Relaxed crystal structures

Co5Sn7 (I4mm), relaxed in r2SCAN:
{"group": "I4mm", "cell": {"a": 8.245, "c": 6.248}, "sites": [["Co", "2a", 0, 0, 0], ["Co", "8d", 0.2335, 0, 0.3111], ["Sn", "2a", 0, 0, 0.5974], ["Sn", "4b", 0, 0.5, 0.0859], ["Sn", "8c", 0.2142, 0.2142, 0.986]]}
